Relaxed point defects in Mg2GaSbN4 (Pmn21)

Each is one defect in a periodic cell, named by the atoms that it adds and removes. Nearby atoms may have rearranged, and its site needn't be the most stable one. Unless it was free, the lattice is the bulk crystal's, which may come from another functional.

Ga in place of one N atom (Ga9Mg16N31Sb8, charge -2), loosely relaxed in r2SCAN:
64
Lattice="6.55 5.8715 -5.3396 6.55 -5.8715 -5.3396 -6.55 5.8715 -5.3396" pbc="T T T"
N 6.494 4.899 -14.03
Mg 8.185 3.967 -13.366
Mg 4.884 3.912 -13.32
Ga 3.286 6.829 -13.298
N 1.62 4.119 -11.5
N 9.866 0.978 -11.378
Mg 1.663 1.998 -11.401
N 3.273 6.8 -11.353
N 6.563 0.932 -11.332
N 8.191 3.937 -11.28
N 4.879 3.922 -11.233
N 1.648 9.841 -11.243
Mg 8.212 1.966 -10.673
Ga 0.047 4.918 -10.655
Sb 3.236 4.939 -10.654
Ga 6.534 4.856 -10.69
Mg 4.875 1.94 -10.62
Mg 1.671 7.857 -10.648
Ga 0.019 10.802 -10.639
Ga 1.855 2.164 -8.99
N 6.547 -0.901 -8.722
N 9.858 -0.859 -8.665
N 6.553 4.834 -8.747
N 0.002 5.049 -8.699
N 3.311 5.111 -8.653
N 3.352 -0.961 -8.636
N -1.73 1.892 -8.552
N 8.249 1.902 -8.589
N -1.683 7.829 -8.634
N 1.66 7.846 -8.574
N 5.056 1.868 -8.537
Mg 8.202 -1.924 -8.218
Mg 4.984 -1.99 -8.002
Sb -0.003 0.959 -7.976
Mg -1.571 3.879 -8.012
Mg 4.865 3.859 -8.034
Mg 8.206 3.88 -7.99
Sb -0.021 6.905 -7.996
Ga 3.297 6.933 -7.996
Ga 3.422 0.917 -7.905
Sb 6.651 0.913 -7.943
Mg 1.644 4.233 -7.828
N -3.16 6.724 -6.185
N 4.988 -1.94 -5.912
N -0.036 0.821 -5.906
N 3.351 0.858 -5.941
N 6.588 0.908 -5.948
N -1.602 3.979 -5.925
N 4.935 3.97 -5.947
N 1.653 4.022 -5.785
Mg 1.655 1.934 -5.416
Mg -1.639 1.972 -5.384
Mg 4.944 1.983 -5.357
Mg 5.013 -3.926 -5.294
Sb 3.31 -1.006 -5.319
Sb -3.258 4.965 -5.297
Ga -0.024 4.969 -5.316
Sb 3.345 4.999 -5.306
N 3.3 -0.969 -3.334
N -1.634 1.943 -3.311
N 1.646 1.869 -3.174
Sb -0.068 0.832 -2.776
Ga 3.341 0.872 -2.762
N -0.034 0.817 -0.802

Ga in place of one N atom (Ga9Mg16N31Sb8, charge +3, atomic moments summing to 0.7 μB), loosely relaxed in r2SCAN:
64
Lattice="6.55 5.8715 -5.3396 6.55 -5.8715 -5.3396 -6.55 5.8715 -5.3396" pbc="T T T"
N 6.547 4.955 -14.048
Mg 4.936 3.923 -13.333
Mg 8.158 3.923 -13.333
Ga 3.252 6.84 -13.318
N 3.292 0.909 -11.384
N 9.802 0.909 -11.385
N 3.234 6.813 -11.369
N 4.887 4.006 -11.254
N 8.207 4.006 -11.255
N 1.638 9.854 -11.259
N 6.546 0.884 -11.246
N 1.492 3.978 -11.187
Mg 4.879 2.005 -10.76
Mg 8.214 2.005 -10.761
Mg 1.674 1.886 -10.729
Ga -0.003 10.782 -10.652
Ga 6.547 4.933 -10.648
Sb 3.252 4.974 -10.635
Mg 1.623 7.874 -10.649
Ga -0.002 3.862 -9.599
N 4.811 2.014 -8.678
N 8.28 2.015 -8.679
N 6.547 4.953 -8.703
N 3.252 -0.857 -8.614
N 9.842 -0.856 -8.614
N -1.63 1.93 -8.603
N 1.623 1.93 -8.602
N 3.193 4.991 -8.647
N 6.547 -0.8 -8.488
N -1.637 7.788 -8.545
N 1.629 7.788 -8.546
Mg 4.846 -2.012 -8.152
Mg 8.248 -2.011 -8.153
Sb 6.546 1.237 -8.162
Sb -0.003 0.907 -7.967
Ga 3.29 0.966 -7.978
Mg 4.894 3.979 -8.016
Mg 8.199 3.979 -8.016
Ga -3.252 6.83 -7.981
Sb -0.004 6.752 -7.957
Ga 3.243 6.829 -7.982
Mg -1.855 3.779 -7.748
Mg 1.85 3.778 -7.747
Ga 6.547 -0.764 -6.411
N 6.547 1.079 -6.156
N 6.547 -4.989 -5.967
N -0.003 0.894 -5.981
N 3.309 0.941 -6.028
N 4.907 3.982 -5.919
N 5.052 -1.893 -5.846
N -1.622 3.955 -5.741
N 1.617 3.955 -5.74
Mg 4.869 -3.985 -5.389
Sb 3.291 -0.898 -5.295
Mg -1.645 1.915 -5.286
Mg 1.639 1.915 -5.286
Mg 4.92 2.003 -5.309
Sb -3.307 4.972 -5.264
Sb 3.302 4.973 -5.264
Ga -0.002 4.938 -5.227
N 3.35 -0.88 -3.306
N -1.659 1.876 -3.212
N 1.651 1.877 -3.213
Sb -0.003 0.916 -2.621

Ga in place of one N atom (Ga9Mg16N31Sb8, charge -1, atomic moments summing to 0.5 μB), loosely relaxed in r2SCAN:
64
Lattice="6.55 5.8715 -5.3396 6.55 -5.8715 -5.3396 -6.55 5.8715 -5.3396" pbc="T T T"
N 6.501 4.891 -14.04
Mg 8.191 3.957 -13.364
Mg 4.883 3.911 -13.327
Ga 3.28 6.83 -13.306
N 1.625 4.115 -11.481
N 9.858 0.962 -11.388
Mg 1.662 2.03 -11.408
N 3.277 6.803 -11.359
N 6.561 0.922 -11.34
N 8.193 3.944 -11.275
N 4.889 3.928 -11.236
N 1.649 9.837 -11.25
Mg 8.21 1.965 -10.681
Ga 0.038 4.924 -10.66
Sb 3.248 4.947 -10.661
Ga 6.542 4.866 -10.684
Mg 1.667 7.851 -10.657
Mg 4.889 1.942 -10.621
Ga 0.019 10.788 -10.646
Ga 1.869 2.179 -8.937
N 3.355 -0.979 -8.653
N 6.55 -0.904 -8.73
N 9.855 -0.861 -8.677
N 6.555 4.858 -8.737
N -0.02 5.059 -8.71
N 3.322 5.11 -8.663
N -1.722 1.883 -8.557
N 8.25 1.906 -8.598
N -1.689 7.823 -8.625
N 1.65 7.839 -8.58
N 5.053 1.865 -8.544
Mg 8.202 -1.912 -8.202
Mg 4.987 -1.991 -7.999
Sb -0.03 0.918 -7.969
Sb 6.655 0.915 -7.951
Mg -1.58 3.877 -8.027
Mg 4.877 3.861 -8.04
Mg 8.203 3.88 -7.997
Sb -0.028 6.905 -7.998
Ga 3.296 6.929 -8.001
Ga 3.452 0.869 -7.925
Mg 1.635 4.306 -7.855
N 6.532 -5.037 -6.092
N -3.191 6.736 -6.129
N 3.338 0.868 -5.963
N 6.586 0.905 -5.958
N 4.939 3.966 -5.953
N 4.976 -1.935 -5.909
N -0.023 0.836 -5.919
N -1.594 3.969 -5.939
N 1.656 4 -5.82
Mg 1.659 1.931 -5.372
Mg -1.636 1.969 -5.377
Mg 4.94 1.978 -5.365
Mg 4.985 -3.924 -5.298
Sb 3.306 -0.991 -5.313
Sb -3.247 4.935 -5.309
Ga -0.017 4.958 -5.321
Sb 3.342 4.987 -5.316
N 3.294 -0.954 -3.324
N -1.627 1.937 -3.296
N 1.645 1.878 -3.147
Sb -0.062 0.84 -2.739
Ga 3.333 0.874 -2.726

Ga in place of one Mg atom (Ga9Mg15N32Sb8, charge +1), loosely relaxed in r2SCAN:
64
Lattice="6.55 5.8715 -5.3396 6.55 -5.8715 -5.3396 -6.55 5.8715 -5.3396" pbc="T T T"
N 6.555 4.951 -14.058
Mg 4.918 3.907 -13.369
Mg 8.185 3.905 -13.355
N 9.84 0.921 -11.391
N 3.21 0.979 -11.364
N 3.261 6.765 -11.39
N 6.539 0.88 -11.345
N 4.938 3.964 -11.271
N 8.177 3.971 -11.26
N 1.624 9.846 -11.275
N 1.628 3.858 -11.244
Ga 1.641 1.947 -10.683
Mg 4.921 1.973 -10.693
Mg 8.191 1.96 -10.701
Sb 3.293 4.924 -10.66
Ga 6.558 4.929 -10.671
Mg 1.638 7.828 -10.696
Ga 0.009 10.79 -10.661
N 3.269 -0.88 -8.669
N 6.552 -0.931 -8.718
N 9.824 -0.892 -8.669
N 1.647 1.899 -8.693
N 0.002 4.937 -8.722
N 3.277 4.976 -8.67
N 6.553 4.967 -8.71
N -1.654 1.912 -8.599
N 4.91 1.911 -8.6
N 8.201 1.909 -8.601
N -1.647 7.78 -8.6
N 1.648 7.778 -8.599
Mg 4.911 -1.96 -8.027
Mg 8.185 -1.968 -8.036
Sb -0.019 0.922 -8.005
Sb 6.558 0.921 -8.004
Ga 9.818 0.947 -8.006
Ga 3.296 0.953 -8.009
Mg -1.644 3.915 -8.03
Mg 1.637 3.911 -8.033
Mg 4.926 3.911 -8.023
Mg 8.188 3.911 -8.036
Sb 0.001 6.792 -8.004
Ga 3.273 6.822 -8.004
N 3.272 0.943 -6.065
N 6.619 -4.925 -5.977
N 0.008 0.905 -6.015
N 6.562 0.856 -6.003
N 4.909 -1.905 -5.932
N -1.644 3.984 -5.934
N 1.629 3.961 -5.946
N 4.941 3.986 -5.93
Mg 4.902 -3.893 -5.352
Mg -1.652 1.965 -5.366
Mg 1.644 1.974 -5.356
Mg 4.923 1.967 -5.365
Ga 6.53 -0.974 -5.325
Sb 3.27 -0.909 -5.33
Sb -3.287 4.945 -5.32
Ga 0.003 4.916 -5.332
Sb 3.274 4.944 -5.329
N 3.273 -0.865 -3.327
N -1.647 1.909 -3.259
N 1.652 1.918 -3.272
Sb 0.01 0.951 -2.679
Ga 3.272 0.975 -2.681

Sb in place of one Mg atom (Ga8Mg15N32Sb9, charge +3), loosely relaxed in r2SCAN:
64
Lattice="6.55 5.8715 -5.3396 6.55 -5.8715 -5.3396 -6.55 5.8715 -5.3396" pbc="T T T"
N 6.562 4.949 -14.051
Mg 4.912 3.896 -13.375
Mg 8.184 3.891 -13.341
N 6.545 0.872 -11.352
N 9.836 0.914 -11.399
N 3.25 0.962 -11.366
N 3.262 6.781 -11.402
N 1.635 3.903 -11.27
N 4.942 3.965 -11.28
N 8.179 3.957 -11.261
N 1.623 9.856 -11.28
Sb 1.642 1.962 -10.708
Mg 4.984 1.988 -10.682
Mg 8.191 1.95 -10.702
Ga 6.577 4.904 -10.678
Mg 1.631 7.825 -10.697
Sb 3.355 4.976 -10.641
Ga -0.001 10.729 -10.64
N 3.265 -0.882 -8.658
N 6.538 -0.925 -8.722
N 9.836 -0.885 -8.671
N 1.641 1.901 -8.679
N 0.007 4.937 -8.723
N 6.549 4.95 -8.717
N 3.279 4.977 -8.668
N -1.657 1.916 -8.597
N 4.908 1.913 -8.604
N 8.198 1.911 -8.605
N -1.645 7.776 -8.605
N 1.647 7.781 -8.609
Mg 8.183 -1.936 -8.102
Mg 4.918 -1.96 -8.013
Sb -0.076 0.894 -7.97
Ga 3.353 0.928 -7.979
Sb 6.561 0.924 -8.01
Ga 9.803 0.951 -8.018
Mg -1.642 3.921 -8.037
Mg 4.923 3.902 -8.015
Mg 8.19 3.904 -8.041
Mg 1.636 3.956 -7.985
Sb 0.008 6.797 -8.006
Ga 3.255 6.83 -8.001
N 3.264 0.939 -6.056
N 6.58 -4.929 -5.995
N 0.013 0.901 -5.993
N 6.561 0.864 -6.01
N 4.907 -1.907 -5.926
N -1.632 3.989 -5.946
N 1.634 3.951 -5.919
N 4.945 3.987 -5.933
Mg -1.653 1.981 -5.376
Mg 4.923 1.969 -5.369
Mg 4.84 -3.88 -5.338
Sb 3.259 -0.921 -5.331
Ga 6.468 -0.923 -5.306
Mg 1.652 1.977 -5.335
Sb -3.272 4.875 -5.293
Ga 0.011 4.923 -5.329
Sb 3.281 4.946 -5.328
N 3.27 -0.871 -3.33
N -1.664 1.916 -3.27
N 1.649 1.92 -3.212
Sb -0.023 0.937 -2.755
Ga 3.295 0.961 -2.745

Sb in place of one Mg atom (Ga8Mg15N32Sb9, charge +1), relaxed in r2SCAN:
64
Lattice="6.55 5.8715 -5.3396 6.55 -5.8715 -5.3396 -6.55 5.8715 -5.3396" pbc="T T T"
N 6.539 4.938 -14.037
Mg 4.897 3.893 -13.365
Mg 8.173 3.895 -13.36
N 6.56 0.884 -11.358
N 9.866 0.942 -11.393
N 1.507 4.161 -11.417
N 3.274 6.81 -11.383
N 8.148 3.948 -11.274
N 4.905 3.964 -11.272
N 1.62 9.819 -11.266
Mg 4.923 1.955 -10.706
Mg 8.2 1.953 -10.703
Sb 3.252 4.957 -10.685
Mg 1.619 7.822 -10.698
Sb 1.876 2.079 -10.644
Ga 6.539 4.883 -10.643
Ga 0.033 10.777 -10.633
N 6.509 -0.903 -8.754
N 3.264 -0.9 -8.679
N 9.833 -0.873 -8.676
N 6.55 4.946 -8.677
N -0.007 4.951 -8.734
N 3.252 4.988 -8.684
N -1.667 1.894 -8.601
N 4.873 1.909 -8.614
N 8.185 1.906 -8.61
N -1.644 7.782 -8.626
N 1.655 7.777 -8.607
N 1.58 1.874 -8.497
Mg 8.161 -1.917 -8.139
Mg 4.918 -1.961 -8.016
Ga 3.298 0.924 -7.977
Sb 6.534 0.938 -8.01
Ga 9.799 0.962 -7.998
Mg -1.632 3.893 -8.038
Mg 1.62 3.941 -7.982
Mg 4.895 3.912 -8.037
Mg 8.183 3.89 -8.021
Sb 0.003 6.805 -8.012
Ga 3.273 6.824 -8.001
Sb -0.086 0.883 -7.916
N -3.174 6.62 -6.148
N 6.7 -4.894 -5.951
N 3.261 0.918 -6.042
N 6.503 0.952 -6.014
N 4.903 -1.899 -5.938
N -0.011 0.857 -5.925
N -1.572 3.891 -5.94
N 1.65 3.968 -5.908
N 4.953 4.025 -5.943
Mg 1.635 1.964 -5.362
Mg 4.888 2.01 -5.377
Ga 0.004 4.923 -5.351
Mg 4.926 -3.879 -5.344
Sb 3.244 -0.946 -5.346
Ga 6.456 -0.861 -5.343
Mg -1.64 1.934 -5.314
Sb -3.232 4.815 -5.332
Sb 3.294 4.971 -5.328
N 3.268 -0.923 -3.356
N -1.627 1.903 -3.217
N 1.683 1.916 -3.249
Ga 3.314 0.907 -2.757
Sb 0.038 0.94 -2.686

Sb in place of one Mg atom (Ga8Mg15N32Sb9, charge +2, atomic moments summing to 0.7 μB), loosely relaxed in r2SCAN:
64
Lattice="6.55 5.8715 -5.3396 6.55 -5.8715 -5.3396 -6.55 5.8715 -5.3396" pbc="T T T"
N 6.553 4.942 -14.044
Mg 4.906 3.895 -13.369
Mg 8.182 3.893 -13.348
N 3.288 0.899 -11.404
N 6.548 0.879 -11.353
N 9.839 0.923 -11.396
N 3.278 6.812 -11.396
N 1.605 4.042 -11.338
N 4.929 3.965 -11.275
N 8.173 3.952 -11.265
N 1.624 9.84 -11.271
Sb 1.679 2.002 -10.699
Mg 4.961 1.979 -10.689
Mg 8.192 1.952 -10.702
Ga 6.565 4.892 -10.667
Sb 3.325 4.984 -10.662
Mg 1.63 7.826 -10.697
Ga 0.002 10.733 -10.639
N 3.269 -0.895 -8.662
N 6.53 -0.916 -8.732
N 9.838 -0.878 -8.676
N 0.005 4.945 -8.725
N 6.549 4.937 -8.708
N 3.275 4.986 -8.675
N -1.652 1.908 -8.598
N 1.635 1.89 -8.593
N 4.898 1.906 -8.607
N 8.197 1.91 -8.607
N -1.649 7.777 -8.609
N 1.649 7.779 -8.607
Mg 8.18 -1.931 -8.123
Mg 4.922 -1.963 -8.011
Sb -0.063 0.893 -7.95
Ga 3.333 0.922 -7.977
Sb 6.557 0.931 -8.008
Ga 9.808 0.958 -8.012
Mg -1.634 3.911 -8.036
Mg 4.912 3.901 -8.023
Mg 8.189 3.899 -8.029
Mg 1.635 3.951 -7.987
Sb 0.003 6.802 -8.008
Ga 3.263 6.83 -8
N 6.582 -4.963 -5.999
N 0.004 0.882 -5.964
N 3.265 0.927 -6.048
N 6.541 0.898 -6.011
N 4.912 -1.907 -5.925
N -1.613 3.963 -5.944
N 1.637 3.959 -5.915
N 4.939 3.983 -5.936
Mg -1.641 1.976 -5.356
Mg 4.908 1.976 -5.367
Mg 4.869 -3.888 -5.342
Sb 3.258 -0.931 -5.333
Ga 6.477 -0.901 -5.32
Mg 1.647 1.971 -5.349
Sb -3.262 4.873 -5.306
Ga 0.007 4.925 -5.337
Sb 3.288 4.953 -5.33
N 3.271 -0.89 -3.333
N -1.654 1.913 -3.258
N 1.651 1.914 -3.233
Sb -0.012 0.926 -2.732
Ga 3.293 0.944 -2.741

Sb in place of one Ga atom (Ga7Mg16N32Sb9, charge +1, atomic moments summing to 0.7 μB), loosely relaxed in r2SCAN:
64
Lattice="6.55 5.8715 -5.3396 6.55 -5.8715 -5.3396 -6.55 5.8715 -5.3396" pbc="T T T"
N 6.552 4.957 -14.066
Mg 4.926 3.918 -13.375
Mg 8.178 3.918 -13.375
Ga 3.285 6.826 -13.337
N 3.292 0.92 -11.392
N 9.812 0.92 -11.392
N 3.276 6.801 -11.383
N 6.551 0.879 -11.295
N 1.739 3.925 -11.311
N 4.974 3.948 -11.285
N 8.13 3.947 -11.285
N 1.627 9.84 -11.27
Mg 1.659 1.914 -10.688
Mg 4.905 1.969 -10.686
Mg 8.199 1.969 -10.686
Ga 6.552 4.922 -10.667
Sb 3.376 4.957 -10.663
Mg 1.669 7.865 -10.687
Ga 0.002 10.795 -10.673
N 3.267 -0.875 -8.672
N 6.552 -0.929 -8.683
N 9.837 -0.876 -8.672
N 0.002 4.954 -8.668
N 3.274 4.986 -8.669
N 6.552 4.95 -8.717
N -1.648 1.917 -8.6
N 1.651 1.916 -8.599
N 4.891 1.919 -8.588
N 8.213 1.92 -8.589
N -1.647 7.78 -8.602
N 1.65 7.781 -8.602
Mg 4.884 -1.981 -8.091
Mg 8.219 -1.981 -8.091
Sb 6.552 0.954 -8.063
Sb 0.001 0.931 -8
Ga 3.269 0.954 -7.997
Mg -1.669 3.887 -7.982
Mg 1.673 3.887 -7.982
Mg 4.924 3.918 -8.015
Mg 8.18 3.918 -8.015
Ga -3.276 6.828 -7.998
Ga 3.279 6.828 -7.998
Sb 0.002 6.859 -7.947
N 6.552 -4.981 -6.003
N 4.815 -1.945 -5.971
N 0.002 0.886 -6.004
N 3.278 0.929 -6.043
N 6.552 0.905 -6.012
N -1.622 3.964 -5.908
N 1.626 3.964 -5.908
N 4.927 3.969 -5.929
Sb 6.553 -1.031 -5.367
Mg -1.629 1.964 -5.358
Mg 1.632 1.963 -5.358
Mg 4.895 -3.957 -5.348
Sb 3.176 -0.915 -5.323
Mg 4.884 1.994 -5.347
Sb -3.278 4.949 -5.328
Ga 0.002 4.903 -5.316
Sb 3.281 4.949 -5.329
N 3.28 -0.885 -3.329
N -1.652 1.899 -3.27
N 1.655 1.898 -3.27
Sb 0.001 0.93 -2.664
